Relaxed point defects in Ag2GeHgSe4 (I-4)

Each is one defect in a periodic cell, named by the atoms that it adds and removes. Nearby atoms may have rearranged, and its site needn't be the most stable one. Unless it was free, the lattice is the bulk crystal's, which may come from another functional.

One Se vacancy (Ag12Ge6Hg6Se23, charge +2), relaxed in r2SCAN:
47
Lattice="3.0318 -9.0955 -5.7964 3.0318 9.0955 -5.7964 9.0955 -3.0318 5.7964" pbc="T T T"
Ag 5.966 -3.557 -8.503
Hg 9.332 -0.52 -8.158
Ag 5.55 3.348 -8.196
Se 7.244 -1.588 -7.131
Se 4.6 1.271 -7.129
Se 4.339 -4.795 -6.904
Ge 6.513 -5.392 -6.401
Ag 3.158 3.146 -5.891
Ag 9.202 -2.97 -5.794
Ge 6.046 -0.019 -5.767
Se 7.645 1.291 -4.587
Se 7.52 -4.599 -4.45
Se 10.816 -1.387 -4.403
Se 4.744 4.664 -4.376
Se 13.605 -4.974 -4.311
Se 4.593 -1.26 -4.342
Hg 12.157 -3.206 -2.995
Hg 6.412 2.968 -3.023
Ag 9.05 -6.114 -2.933
Hg 5.957 -2.999 -2.931
Ag 9.116 -0.074 -2.883
Ag 2.937 0.194 -2.866
Se 4.454 1.784 -1.465
Se 10.365 -4.449 -1.423
Se 7.661 -1.618 -1.395
Se 10.5 1.604 -1.419
Se 10.544 -10.5 -1.323
Se 7.77 -7.732 -1.313
Se 4.4 -4.409 -1.278
Se 1.691 -1.523 -1.317
Se 7.814 4.469 -1.334
Ag 11.696 5.647 -0.276
Ge 9.054 -3.007 -0.054
Ag 6.068 0.043 -0.085
Ag 6.177 -5.992 -0.012
Ge 3.02 -2.968 0.049
Ge 9.12 2.949 -0.021
Ge 9.19 -9.1 0.063
Ag 12.059 -5.799 0.062
Se 10.547 -1.61 1.196
Se 10.602 -7.664 1.344
Se 4.439 -1.518 1.322
Se 7.608 1.654 1.289
Se 7.679 -4.336 1.373
Hg 9.016 -0.109 2.678
Hg 9.141 -5.986 2.885
Ag 6.043 -2.911 2.873

One Se vacancy (Ag12Ge6Hg6Se23, charge -2), relaxed in r2SCAN:
47
Lattice="3.0318 -9.0955 -5.7964 3.0318 9.0955 -5.7964 9.0955 -3.0318 5.7964" pbc="T T T"
Ag 6.398 -2.998 -8.534
Ag 5.784 3.147 -8.377
Se 7.643 -1.118 -7.301
Se 4.897 -4.634 -7.131
Se 4.597 1.311 -6.978
Ag 9.09 -2.863 -5.944
Ag 3.205 -3.081 -5.848
Ge 6.177 -0.086 -5.804
Ge 6.044 -6.23 -5.529
Se 7.694 -4.613 -4.52
Se 7.565 1.399 -4.519
Se 4.683 4.64 -4.488
Se 4.761 -1.425 -4.403
Se 10.813 -1.407 -4.442
Se 13.542 -4.904 -4.35
Hg 4.141 -8.052 -3.958
Hg 6.249 -3.134 -2.916
Hg 12.18 -3.11 -2.917
Ag 9.088 -0.049 -2.937
Hg 6.123 2.986 -2.885
Ag 3.252 0.064 -2.85
Ag 8.884 -6.08 -2.703
Se 7.707 -8.063 -1.548
Se 10.614 -10.522 -1.355
Se 1.776 -1.624 -1.372
Se 10.465 1.595 -1.357
Se 7.821 4.487 -1.386
Se 4.512 -4.483 -1.3
Se 10.498 -4.502 -1.29
Se 7.765 -1.614 -1.257
Se 4.561 1.643 -1.261
Ag 6.38 -6.263 -0.18
Ag 11.895 5.702 -0.189
Ge 9.165 -9.115 -0.043
Ge 9.149 -3.06 0.05
Ge 9.037 2.978 0.005
Ge 3.131 -3.041 0.061
Ag 12.018 -0.028 0.102
Ag 5.951 -0.192 0.179
Se 10.589 -7.716 1.333
Se 7.659 -4.438 1.34
Se 7.591 1.649 1.369
Se 10.495 -1.72 1.494
Se 4.142 -1.541 1.552
Ag 6.065 -2.833 2.748
Hg 9.143 -6.043 2.926
Hg 9.189 0.233 2.956

One Se vacancy (Ag12Ge6Hg6Se23, charge +1, atomic moments summing to 0.7 μB), relaxed in r2SCAN:
47
Lattice="3.0318 -9.0955 -5.7964 3.0318 9.0955 -5.7964 9.0955 -3.0318 5.7964" pbc="T T T"
Ag 5.893 -3.459 -8.626
Hg 9.34 -0.541 -8.173
Ag 5.546 3.359 -8.221
Se 7.238 -1.584 -7.145
Se 4.592 1.293 -7.117
Se 4.419 -4.764 -6.807
Ge 6.81 -5.113 -6.624
Ag 9.1 -3.127 -5.764
Ag 3.019 -2.769 -5.764
Ge 6.052 -0.018 -5.779
Ag 3.128 3.159 -5.842
Ge 6.035 6.097 -5.757
Ge 12.195 -0.041 -5.744
Se 7.671 1.306 -4.638
Se 10.747 -1.438 -4.46
Se 13.546 -4.884 -4.365
Se 4.766 4.647 -4.367
Se 7.477 -4.713 -4.335
Se 4.628 -1.256 -4.33
Hg 6.051 -3.004 -2.968
Hg 6.292 2.724 -2.959
Ag 9.116 -6.159 -2.899
Hg 12.092 -3.169 -2.945
Ag 9.118 -0.075 -2.897
Ag 2.951 0.177 -2.865
Se 10.527 -10.457 -1.385
Se 10.358 -4.445 -1.358
Se 7.66 -1.583 -1.351
Se 10.479 1.61 -1.405
Se 4.418 1.716 -1.382
Se 7.745 4.403 -1.386
Se 7.753 -7.741 -1.308
Se 4.399 -4.378 -1.324
Se 1.68 -1.538 -1.327
Ag 11.672 5.678 -0.361
Ag 6.179 -5.941 -0.064
Ag 6.049 0.077 -0.061
Ge 9.044 -2.98 -0.015
Ge 9.077 2.966 -0.025
Se 10.54 -1.605 1.243
Se 10.574 -7.68 1.318
Se 4.434 -1.55 1.313
Se 7.66 1.617 1.322
Se 7.671 -4.332 1.392
Hg 9.241 0.047 2.816
Hg 9.136 -6.019 2.885
Ag 6.01 -2.944 2.91

One Se vacancy (Ag12Ge6Hg6Se23, charge -1, atomic moments summing to 0.7 μB), relaxed in r2SCAN:
47
Lattice="3.0318 -9.0955 -5.7964 3.0318 9.0955 -5.7964 9.0955 -3.0318 5.7964" pbc="T T T"
Ag 6.396 -2.997 -8.517
Ag 5.867 3.115 -8.413
Se 7.618 -1.083 -7.326
Se 4.84 -4.645 -7.159
Se 4.607 1.322 -7.05
Ag 9.071 -2.883 -6.013
Ag 3.157 -3.076 -5.825
Ge 6.138 -0.059 -5.811
Ge 6.077 -6.15 -5.672
Se 7.627 -4.633 -4.53
Se 10.777 -1.399 -4.468
Se 7.529 1.387 -4.484
Se 4.677 4.633 -4.47
Se 4.741 -1.424 -4.422
Se 13.551 -4.903 -4.309
Hg 4.505 -7.972 -3.969
Hg 6.209 -3.11 -2.888
Hg 12.124 -3.105 -2.943
Ag 3.196 0.017 -2.855
Ag 9.098 -0.043 -2.929
Hg 6.127 3.01 -2.87
Ag 8.908 -6.096 -2.745
Se 7.704 -8.036 -1.53
Se 10.468 1.597 -1.352
Se 7.815 4.483 -1.363
Se 10.62 -10.537 -1.307
Se 4.512 -4.48 -1.278
Se 10.476 -4.502 -1.308
Se 1.756 -1.626 -1.321
Se 7.757 -1.613 -1.266
Se 4.52 1.599 -1.265
Ag 6.333 -6.277 -0.134
Ag 11.936 5.747 -0.085
Ge 9.158 -9.103 -0.035
Ge 9.13 -3.069 0.044
Ge 9.057 2.974 0.017
Ge 3.132 -3.033 0.094
Ag 12.051 -0.033 0.062
Ag 5.97 -0.212 0.212
Se 10.596 -7.733 1.354
Se 7.657 -4.443 1.353
Se 7.598 1.651 1.371
Se 10.514 -1.722 1.452
Se 4.149 -1.535 1.588
Ag 6.08 -2.843 2.771
Hg 9.15 -6.043 2.929
Hg 9.149 0.135 2.908

One Ag vacancy (Ag11Ge6Hg6Se24, charge -1), relaxed in r2SCAN:
47
Lattice="3.0318 -9.0955 -5.7964 3.0318 9.0955 -5.7964 9.0955 -3.0318 5.7964" pbc="T T T"
Ag 5.991 -2.947 -8.78
Se 4.731 -4.635 -7.188
Se 7.44 -1.401 -7.18
Se 4.687 1.415 -7.172
Ge 6.07 -6.053 -5.797
Ag 3.053 -3.069 -5.793
Ag 9.146 -3.006 -5.828
Ge 6.06 -0.002 -5.825
Ag 3.026 3.021 -5.786
Se 4.58 -7.496 -4.659
Se 13.604 -4.625 -4.644
Se 7.51 -4.662 -4.476
Se 7.47 1.368 -4.464
Se 4.65 4.689 -4.453
Se 10.71 -1.352 -4.435
Se 4.634 -1.35 -4.445
Hg 5.989 -9.008 -3.016
Ag 3.093 -6.132 -2.994
Hg 12.215 -3.111 -2.995
Ag 9.108 -6.042 -2.886
Hg 6.066 -3.029 -2.912
Ag 9.062 -0.005 -2.89
Hg 6.055 3.037 -2.901
Ag 2.965 -0.063 -2.82
Se 7.69 -7.677 -1.373
Se 4.412 -4.489 -1.374
Se 4.41 1.619 -1.352
Se 10.455 1.607 -1.354
Se 7.742 4.41 -1.358
Se 10.498 -4.425 -1.343
Se 7.718 -1.633 -1.318
Se 1.608 -1.555 -1.161
Se 10.532 -10.569 -1.148
Ge 9.078 -9.086 -0.024
Ag 6.093 -6.049 0.022
Ge 3.043 -3.052 -0.029
Ge 9.108 -3.044 0.026
Ag 6.025 -0.026 0.035
Ge 9.093 2.997 0.032
Se 10.479 -7.708 1.363
Se 7.698 -4.402 1.395
Se 4.446 -1.711 1.388
Se 10.507 -1.658 1.384
Se 7.67 1.618 1.374
Hg 9.195 -6.006 2.999
Ag 6.129 -2.966 2.991
Hg 9.02 -0.078 3.009

One Hg vacancy (Ag12Ge6Hg5Se24, charge -2), relaxed in r2SCAN:
47
Lattice="3.0318 -9.0955 -5.7964 3.0318 9.0955 -5.7964 9.0955 -3.0318 5.7964" pbc="T T T"
Ag 6.131 -3.18 -8.838
Hg 9.088 -0.066 -8.693
Ag 6.057 3.039 -8.641
Se 4.67 -4.63 -7.126
Se 7.423 -1.48 -7.146
Se 4.692 1.402 -7.085
Ag 9.26 -3.208 -5.977
Ge 6.095 -6.109 -5.853
Ge 12.103 -0.017 -5.806
Ge 6.024 6.053 -5.758
Ge 6.14 -0.003 -5.745
Ag 8.974 2.888 -5.594
Ag 3.179 3.172 -5.59
Se 7.458 -4.66 -4.484
Se 13.535 -4.716 -4.451
Se 4.628 -1.374 -4.459
Se 10.67 -1.411 -4.488
Se 4.647 -7.429 -4.445
Se 7.203 1.465 -4.263
Se 4.963 4.605 -4.269
Ag 9.061 0.138 -3.03
Ag 9.057 -6.072 -2.936
Hg 6.056 -3.02 -2.887
Hg 12.172 -3.003 -2.887
Hg 12.052 3.058 -2.882
Ag 3.19 0.097 -2.766
Ag 8.899 6.019 -2.776
Se 7.615 4.123 -1.569
Se 4.52 1.939 -1.543
Se 10.439 -10.505 -1.383
Se 10.429 -4.435 -1.364
Se 1.686 -1.606 -1.384
Se 7.743 -1.56 -1.364
Se 7.684 -7.666 -1.315
Se 4.428 -4.431 -1.309
Se 10.511 1.563 -1.286
Ag 5.922 0.168 -0.181
Ge 9.057 3.06 -0.07
Ag 12.096 -6.055 0.007
Ge 9.065 -3.01 -0.001
Ag 12.129 6.054 -0.006
Se 4.495 -1.603 1.274
Se 7.678 1.647 1.314
Se 10.475 -7.737 1.364
Se 7.613 -4.358 1.359
Se 10.551 -1.697 1.355
Hg 9.144 0.019 2.857

One Hg vacancy (Ag12Ge6Hg5Se24, charge -1, atomic moments summing to 0.7 μB), relaxed in r2SCAN:
47
Lattice="3.0318 -9.0955 -5.7964 3.0318 9.0955 -5.7964 9.0955 -3.0318 5.7964" pbc="T T T"
Ag 6.123 -3.16 -8.816
Hg 9.079 -0.051 -8.682
Ag 6.062 3.043 -8.645
Se 4.692 -4.64 -7.129
Se 7.432 -1.48 -7.131
Se 4.696 1.416 -7.086
Ag 9.265 -3.218 -5.982
Ge 6.098 -6.116 -5.826
Ge 6.132 0.002 -5.752
Ge 12.107 -0.008 -5.802
Ge 6.045 6.055 -5.773
Ag 8.99 2.893 -5.622
Ag 3.121 3.147 -5.632
Se 7.464 -4.654 -4.482
Se 4.626 -1.36 -4.458
Se 10.672 -1.417 -4.495
Se 4.639 -7.433 -4.441
Se 13.545 -4.702 -4.445
Se 7.241 1.462 -4.273
Se 4.892 4.603 -4.326
Ag 9.085 0.118 -3.024
Ag 9.054 -6.076 -2.944
Hg 6.066 -3.005 -2.888
Hg 12.154 -3.004 -2.87
Hg 12.069 3.065 -2.887
Ag 3.164 0.108 -2.771
Ag 8.887 6.02 -2.78
Se 7.623 4.114 -1.567
Se 4.521 1.914 -1.521
Se 10.432 -10.507 -1.383
Se 10.431 -4.453 -1.358
Se 1.683 -1.595 -1.374
Se 7.75 -1.555 -1.353
Se 7.688 -7.662 -1.319
Se 4.437 -4.434 -1.312
Se 10.5 1.577 -1.297
Ag 5.94 0.156 -0.164
Ge 9.062 3.071 -0.05
Ag 12.117 -6.063 0.002
Ge 9.059 -3.03 -0.003
Se 4.488 -1.602 1.282
Se 7.684 1.648 1.321
Se 10.484 -7.73 1.362
Se 7.607 -4.359 1.367
Se 10.547 -1.704 1.353
Hg 9.135 0.007 2.872
Ag 9.086 -3.032 5.782

One Ge vacancy (Ag12Ge5Hg6Se24, charge -4), loosely relaxed in r2SCAN:
47
Lattice="3.0318 -9.0955 -5.7964 3.0318 9.0955 -5.7964 9.0955 -3.0318 5.7964" pbc="T T T"
Ag 6.042 -0.073 -11.328
Hg 9.071 -0.653 -8.707
Ag 5.922 2.902 -8.621
Ag 6.225 -2.935 -8.516
Se 4.67 -4.628 -7.065
Se 7.359 -1.21 -6.963
Se 4.782 1.3 -6.933
Ag 8.631 -3.218 -6.032
Ag 3.235 3.116 -5.97
Ge 6.034 -6.15 -5.774
Ge 6.033 5.981 -5.778
Ag 2.987 -2.781 -5.626
Ag 9.38 2.687 -5.5
Se 10.58 -1.347 -4.704
Se 7.417 1.292 -4.653
Se 4.811 -1.253 -4.649
Se 4.703 -7.503 -4.349
Se 7.274 -4.732 -4.335
Se 4.723 4.703 -4.317
Se 13.453 -4.675 -4.216
Hg 5.234 -3.032 -2.956
Ag 3.137 -0.153 -3.028
Ag 8.946 0.06 -2.972
Ag 9.141 -5.923 -2.903
Hg 12.149 -2.116 -2.869
Hg 6.6 2.925 -2.917
Hg 12.153 3.014 -2.888
Ag 9.032 6.104 -2.891
Se 7.798 -7.773 -1.546
Se 7.655 -1.753 -1.503
Se 4.371 1.709 -1.492
Se 10.523 -4.263 -1.437
Se 10.536 -10.541 -1.326
Se 1.671 -1.618 -1.307
Se 10.45 1.615 -1.325
Se 4.404 -4.639 -1.168
Se 7.733 4.53 -1.176
Ag 6.206 0.15 -0.33
Ge 9.108 -9.059 -0.099
Ge 9.078 -3 -0.083
Ge 9.186 3.078 0.107
Se 4.59 -1.645 1.103
Se 10.546 -7.713 1.296
Se 7.695 -4.394 1.348
Se 10.534 -1.667 1.288
Se 7.695 1.663 1.339
Hg 9.232 -0.01 2.894

One Ge vacancy (Ag12Ge5Hg6Se24, charge -3, atomic moments summing to 0.7 μB), loosely relaxed in r2SCAN:
47
Lattice="3.0318 -9.0955 -5.7964 3.0318 9.0955 -5.7964 9.0955 -3.0318 5.7964" pbc="T T T"
Ag 6.058 -0.06 -11.44
Ag 6.194 -2.948 -8.589
Hg 8.981 -0.446 -8.637
Ag 5.961 2.911 -8.639
Se 4.692 -4.62 -7.072
Se 7.319 -1.292 -6.975
Se 4.829 1.361 -6.927
Ag 8.775 -3.147 -5.932
Ag 3.147 3.056 -5.853
Ge 6.062 -6.137 -5.796
Ge 6.047 6.021 -5.788
Ag 2.956 -2.826 -5.603
Ag 9.289 2.76 -5.567
Se 4.799 -1.263 -4.711
Se 7.406 1.298 -4.652
Se 10.638 -1.372 -4.586
Se 4.693 -7.482 -4.379
Se 7.329 -4.707 -4.358
Se 4.704 4.694 -4.363
Se 13.483 -4.674 -4.281
Ag 3.164 -0.17 -3.059
Hg 5.379 -2.98 -3.018
Ag 8.963 0.08 -3.003
Hg 6.486 2.884 -2.953
Ag 9.112 -5.947 -2.871
Hg 12.133 3.026 -2.877
Hg 12.248 -2.433 -2.817
Se 7.769 -7.759 -1.488
Se 7.678 -1.721 -1.507
Se 4.389 1.658 -1.47
Se 10.527 -4.307 -1.417
Se 10.528 -10.528 -1.342
Se 1.68 -1.603 -1.34
Se 10.445 1.613 -1.329
Se 4.414 -4.579 -1.214
Se 7.733 4.52 -1.246
Ag 6.186 0.081 -0.238
Ge 9.1 -9.093 -0.058
Ge 9.081 -2.989 -0.074
Ge 9.145 3.081 0.067
Se 4.522 -1.625 1.203
Se 10.531 -7.73 1.325
Se 7.694 -4.392 1.328
Se 10.522 -1.664 1.331
Se 7.676 1.681 1.349
Ag 6.042 -2.995 2.88
Hg 9.193 0.043 2.904

One interstitial Se atom (Ag12Ge6Hg6Se25, charge -2), relaxed in r2SCAN:
49
Lattice="3.0318 -9.0955 -5.7964 3.0318 9.0955 -5.7964 9.0955 -3.0318 5.7964" pbc="T T T"
Ag 6.398 -3.174 -8.582
Se 7.495 -1.243 -7.283
Se 4.688 -4.666 -7.173
Se 4.691 1.46 -7.248
Ag 9.172 -3.021 -6.044
Ge 6.031 0.018 -5.898
Ge 6.143 -6.027 -5.82
Ag 8.856 3.256 -5.653
Se 14 -1.806 -5.638
Se 4.578 4.607 -4.67
Se 4.808 -7.495 -4.594
Se 7.588 -4.587 -4.575
Se 4.613 -1.368 -4.559
Se 10.559 -1.265 -4.607
Se 7.369 1.38 -4.455
Se 13.323 -5.183 -4.149
Hg 12.409 -2.771 -3.445
Ag 3.056 -6.087 -3.162
Hg 11.915 2.902 -3.186
Hg 6.108 -3.009 -3.004
Ag 3.109 0.155 -2.976
Hg 6.358 -8.72 -2.886
Ag 8.962 -0.051 -2.943
Hg 6.102 3.238 -2.926
Ag 9.077 -6.047 -2.844
Se 9.463 -9.646 -2.59
Se 1.717 -1.735 -1.664
Se 10.479 -4.187 -1.55
Se 7.961 4.611 -1.573
Se 4.373 -4.462 -1.521
Se 10.386 1.597 -1.435
Se 4.498 1.705 -1.405
Se 7.617 -1.586 -1.316
Se 7.592 -7.33 -1.068
Ge 9.171 -9.183 -0.219
Ag 11.991 -5.897 -0.198
Ge 2.995 -3.053 -0.164
Ge 9.075 -3.03 -0.063
Ag 12.023 -0.101 -0.117
Ge 8.929 2.979 -0.092
Ag 11.967 4.844 -0.085
Ag 5.826 -0.154 0.128
Se 10.512 -7.632 1.169
Se 7.504 1.658 1.178
Se 10.426 -1.613 1.338
Se 7.576 -4.204 1.408
Se 4.26 -1.862 1.403
Hg 9.01 -0.125 3.117
Ag 7.218 -3.043 3.745

One interstitial Se atom (Ag12Ge6Hg6Se25, charge -1, atomic moments summing to 0.7 μB), loosely relaxed in r2SCAN:
49
Lattice="3.0318 -9.0955 -5.7964 3.0318 9.0955 -5.7964 9.0955 -3.0318 5.7964" pbc="T T T"
Ag 6.428 -3.05 -8.731
Se 7.538 -1.243 -7.274
Se 4.714 1.442 -7.286
Se 4.794 -4.587 -7.23
Ag 9.134 -3.028 -6.023
Ge 6.045 0.007 -5.898
Ge 6.145 -5.978 -5.848
Ag 8.714 3.269 -5.646
Se 4.565 4.576 -4.711
Se 4.818 -7.474 -4.594
Se 10.665 -1.293 -4.643
Se 7.602 -4.616 -4.532
Se 4.61 -1.337 -4.545
Se 7.388 1.342 -4.432
Se 13.3 -5.036 -4.17
Ag 3.008 -6.114 -3.23
Hg 12.12 -2.849 -3.141
Hg 6.142 -2.975 -3.008
Ag 9.092 -0.048 -2.963
Hg 6.08 3.229 -2.967
Hg 6.388 -8.729 -2.865
Ag 9.091 -6.153 -2.909
Ag 3.123 0.153 -2.893
Se 9.228 -9.783 -2.497
Se 4.344 -4.472 -1.619
Se 1.664 -1.722 -1.637
Se 10.43 -4.319 -1.471
Se 7.921 4.539 -1.486
Se 10.428 1.622 -1.406
Se 4.529 1.709 -1.359
Se 7.651 -1.54 -1.348
Se 7.564 -7.246 -1.047
Se 11.289 -10.65 -0.344
Ge 9.093 -9.031 -0.233
Ge 2.974 -3.101 -0.237
Ag 12.117 -5.994 -0.149
Ge 9.034 -3.019 -0.066
Ag 12.005 -0.159 -0.137
Ge 8.95 2.934 -0.031
Ag 12.069 5.067 0.086
Ag 5.802 -0.177 0.19
Se 10.488 -7.616 1.181
Se 10.43 -1.671 1.339
Se 7.62 1.519 1.304
Se 7.496 -4.208 1.352
Se 4.195 -1.899 1.358
Hg 8.861 -6.111 2.61
Hg 9.098 -0.195 3.157
Ag 7.131 -3.131 3.729

One interstitial Ag atom (Ag13Ge6Hg6Se24, charge +1), relaxed in r2SCAN:
49
Lattice="3.0318 -9.0955 -5.7964 3.0318 9.0955 -5.7964 9.0955 -3.0318 5.7964" pbc="T T T"
Ag 6.086 -2.972 -8.758
Hg 9.089 -0.071 -8.744
Ag 6.08 2.957 -8.632
Se 4.797 -4.654 -7.194
Se 7.407 -1.395 -7.144
Se 4.642 1.459 -7.076
Ag 3.043 -9.041 -5.784
Ge 6.107 -6.099 -5.803
Ag 3.092 -3.119 -5.848
Ag 9.107 -2.939 -5.78
Ge 6.047 0.019 -5.8
Ge 12.105 -0.026 -5.802
Ag 9.09 2.943 -5.762
Se 4.669 -7.43 -4.452
Se 7.491 -4.654 -4.499
Se 4.568 -1.341 -4.502
Se 4.625 4.7 -4.491
Se 13.554 -4.592 -4.434
Se 10.692 -1.33 -4.395
Se 7.454 1.356 -4.41
Hg 5.827 -3.156 -3.091
Hg 12.127 -2.979 -2.867
Hg 6.064 3.1 -2.944
Ag 8.896 -5.981 -2.788
Ag 9.069 0.035 -2.816
Ag 3.185 -0.036 -2.728
Se 10.412 -10.563 -1.369
Se 7.682 -7.743 -1.351
Se 10.522 -4.531 -1.365
Se 7.707 -1.84 -1.441
Se 10.486 1.844 -1.416
Se 7.673 4.552 -1.367
Se 4.416 -4.495 -1.318
Se 1.653 -1.603 -1.324
Se 4.519 1.635 -1.308
Ge 9.106 -3.188 -0.02
Ge 3.038 -3.046 -0.024
Ag 6.216 -0.021 -0.012
Ag 11.987 0.031 0.025
Ge 9.08 3.203 -0.012
Ag 9.093 0 0.067
Se 10.602 -7.824 1.299
Se 7.659 -4.49 1.345
Se 4.47 -1.643 1.273
Se 10.506 -1.835 1.433
Se 7.676 1.846 1.426
Hg 9.365 -5.999 2.698
Ag 6.036 -3.044 2.811
Hg 9.085 0.002 3.08

One interstitial Hg atom (Ag12Ge6Hg7Se24, charge +2), loosely relaxed in r2SCAN:
49
Lattice="3.0318 -9.0955 -5.7964 3.0318 9.0955 -5.7964 9.0955 -3.0318 5.7964" pbc="T T T"
Ag 6.089 -2.937 -8.852
Se 4.887 1.362 -7.255
Se 4.788 -4.508 -7.16
Se 7.507 -1.449 -7.192
Ge 6.029 -6.016 -5.775
Ag 3.032 -3.063 -5.769
Ag 9.092 -3.019 -5.804
Ge 6.155 -0.086 -5.824
Ge 12.058 0.019 -5.773
Hg 3.03 4.332 -5.675
Ag 3.083 1.493 -5.563
Se 7.493 -4.676 -4.466
Se 13.49 -4.593 -4.453
Se 4.647 -1.352 -4.475
Se 7.54 1.342 -4.482
Se 4.583 -7.354 -4.442
Se 10.691 -1.397 -4.435
Se 5.007 4.793 -4.245
Ag 2.925 0.005 -3.061
Hg 6.095 -3.02 -2.956
Hg 6.045 -8.992 -2.929
Ag 3.074 -5.866 -2.911
Ag 9.08 -0.087 -2.894
Ag 9.023 -5.997 -2.809
Hg 12.024 -3.015 -2.809
Hg 11.901 -8.664 -2.611
Hg 6.198 2.585 -2.632
Se 10.289 1.827 -1.485
Se 7.627 4.487 -1.414
Se 10.437 -10.44 -1.325
Se 7.675 -7.65 -1.314
Se 4.435 -4.354 -1.343
Se 7.651 -1.586 -1.345
Se 1.636 -1.544 -1.317
Se 4.233 1.542 -1.333
Se 10.415 -4.427 -1.24
Ag 12.104 -12.051 0.017
Ag 6.015 -6.039 -0.024
Ge 8.951 -3.02 0.03
Ge 3.138 -2.875 -0.033
Ag 6.082 0.098 -0.036
Ge 8.974 3.191 0.038
Se 7.578 1.781 1.343
Se 10.469 -7.709 1.356
Se 7.516 -4.381 1.357
Se 4.498 -1.516 1.352
Se 10.111 -1.612 1.579
Hg 9.217 -5.847 2.711
Ag 6.007 -2.925 2.945

One interstitial Ge atom (Ag12Ge7Hg6Se24, charge +2), loosely relaxed in r2SCAN:
49
Lattice="3.0318 -9.0955 -5.7964 3.0318 9.0955 -5.7964 9.0955 -3.0318 5.7964" pbc="T T T"
Ag 6.007 -2.909 -8.824
Se 7.489 -1.487 -7.222
Se 4.825 1.313 -7.215
Se 4.731 -4.541 -7.083
Ge 6.058 -6.033 -5.75
Ge 6.136 -0.116 -5.838
Ge 12.035 -0.021 -5.784
Ag 2.994 -3.039 -5.698
Ag 9.047 -3.014 -5.736
Ag 3.526 2.237 -5.215
Se 4.614 -7.426 -4.479
Se 13.432 -4.532 -4.5
Se 4.668 -1.384 -4.451
Se 7.55 1.304 -4.494
Se 4.668 4.646 -4.478
Se 7.491 -4.699 -4.403
Se 10.623 -1.341 -4.397
Hg 6.075 -9.075 -2.964
Ag 3.091 0.113 -3.031
Ag 3.067 -6.037 -2.915
Hg 6.074 -3.041 -2.892
Ag 9.088 -6.082 -2.847
Hg 11.996 -2.952 -2.815
Hg 6.141 2.741 -2.832
Ag 9.164 0.086 -2.734
Se 7.556 4.56 -1.458
Se 7.679 -7.691 -1.355
Se 4.398 -4.457 -1.366
Se 7.712 -1.597 -1.358
Se 1.683 -1.541 -1.431
Se 10.364 -10.552 -1.343
Se 10.458 -4.466 -1.295
Se 4.36 1.591 -1.286
Se 10.472 1.867 -1.303
Ge 3.009 -3.012 -0.12
Ge 8.925 3.249 -0.063
Ag 6.062 -6.058 -0.026
Ge 9.035 -3.051 -0.032
Ag 0.027 0.014 -0.048
Ag 6.113 0.025 0.013
Ge 11.055 1.262 1.112
Se 10.493 -7.8 1.341
Se 7.613 -4.39 1.336
Se 4.388 -1.644 1.251
Se 7.666 1.75 1.319
Se 10.304 -1.627 1.462
Hg 9.277 -5.929 2.694
Ag 5.969 -2.98 2.81
Hg 8.914 0.179 3.217

One interstitial Ge atom (Ag12Ge7Hg6Se24, charge +1, atomic moments summing to 0.7 μB), loosely relaxed in r2SCAN:
49
Lattice="3.0318 -9.0955 -5.7964 3.0318 9.0955 -5.7964 9.0955 -3.0318 5.7964" pbc="T T T"
Ag 6.09 -2.966 -8.832
Se 7.534 -1.488 -7.239
Se 4.842 1.303 -7.236
Se 4.714 -4.555 -7.093
Ge 6.166 -0.119 -5.857
Ge 6.048 -6.046 -5.774
Ag 9.122 -3.029 -5.772
Ge 12.043 -0.007 -5.758
Ag 8.976 3.037 -5.838
Ag 2.983 -3.077 -5.677
Ag 3.423 2.069 -5.243
Se 4.588 4.516 -4.646
Se 4.614 -7.412 -4.459
Se 7.499 -4.69 -4.461
Se 13.47 -4.528 -4.473
Se 4.656 -1.366 -4.494
Se 7.515 1.307 -4.459
Se 10.617 -1.331 -4.384
Ag 3.088 0.14 -3.065
Hg 6.133 -9.059 -2.993
Hg 6.048 -3.059 -2.959
Ag 3.08 -5.999 -2.892
Hg 6.015 2.85 -2.895
Ag 9.003 -6.027 -2.796
Hg 11.991 -2.971 -2.82
Ag 9.18 0.131 -2.713
Hg 11.822 -8.788 -2.636
Se 1.738 -1.48 -1.45
Se 7.631 4.495 -1.464
Se 4.406 -4.383 -1.382
Se 7.735 -1.646 -1.427
Se 10.408 -10.512 -1.296
Se 7.663 -7.674 -1.3
Se 10.458 -4.472 -1.27
Se 4.362 1.579 -1.288
Se 10.54 1.809 -1.235
Ag 0.057 -0.015 -0.054
Ge 8.981 -3.092 -0.015
Ge 3.055 -2.926 -0.03
Ag 6.221 0.024 -0.049
Ge 8.994 3.208 -0.021
Ge 11.103 1.14 1.199
Se 7.548 -4.459 1.327
Se 4.551 -1.522 1.266
Se 7.569 1.812 1.317
Se 10.464 -7.777 1.391
Se 10.174 -1.695 1.501
Hg 9.254 -5.876 2.77
Ag 6.017 -2.958 2.854
